Hexagonal Fr3TeSe from first principles

The starting structure is a guess, made by putting other elements into another crystal's structure, with its cell estimated from like compounds, by learned potentials and a fit to DFT's volumes.

Method
Structure relaxed by r2SCAN in our DFT code. Also run on that structure: the hybrid HSE06 (our DFT code) and PBEsol+SOC (VASP). Relaxed separately: PBEsol (our DFT code).

Computing times, on virtual CPUs of a shared AMD EPYC server
Method | k-points | One run
r2SCAN (our DFT code) | 3×3×4 | 58 s on 2 CPUs
PBEsol (our DFT code) | 3×3×4 | 58 s on 1 CPU
PBEsol+SOC (VASP) | 3×3×4 | not given
rMGGAC (VASP) | 3×3×4 | not given
r2SCAN+rVV10 (our DFT code) | 3×3×4 | 35 s on 2 CPUs
HSE06 (our DFT code) | 2×2×2 | 45 s on 2 CPUs
DSH (VASP) | 2×2×2 | not given
One run is the wall time to compute the 10-atom cell from scratch, at fixed geometry with those k-points, plus any analysis of its bands, orbitals and charges, which differs between methods. One run of DSH (VASP) leaves out the run for its permittivity.

Structure
The crystal is hexagonal (P-6). Its primitive cell in fractional coordinates:
a, b, c = 9.877, 9.877, 6.084 Å; α, β, γ = 90°, 90°, 120°
Se 0.6667 0.3333 0.698
Se 0.6667 0.3333 0.302
Te 0 0 0
Te 0.3333 0.6667 0.5
Fr 0.58 0.9639 0
Fr 0.0361 0.6161 0
Fr 0.3839 0.42 0
Fr 0.7526 0.7191 0.5
Fr 0.2809 0.0334 0.5
Fr 0.9666 0.2474 0.5

Stability
At 0 K, r2SCAN finds no imaginary vibration at the zone centre. The machine-learned potential PET-MAD-S 1.6 relaxes the crystal into a higher symmetry, or very nearly so.

Properties
Property | Method and value
Band gap (eV) | r2SCAN gives 1.42, HSE06 gives 2.07, PBEsol gives 0.94, PBEsol+SOC gives 1.00
Formation energy (eV/atom) | r2SCAN gives −1.145, PBEsol gives −0.928
Volume per atom (Å³) | r2SCAN gives 51.40, PBEsol gives 48.12
Mean static permittivity | r2SCAN gives 7.8
Bulk modulus (GPa) | PBEsol gives 13
Harmonic-mean hole mass (m_e) | r2SCAN gives 1.24, PBEsol gives 1.03
Mean electronic permittivity | r2SCAN gives 3.98
Shear modulus (GPa) | PBEsol gives 6
Debye temperature from elasticity (K) | PBEsol gives 92

In r2SCAN the gap is indirect; the valence edge is mainly Se p and Te p; the conduction edge is mainly Se p. The hybrid DSH in the program VASP disagrees on the band gap, giving 3.18 eV.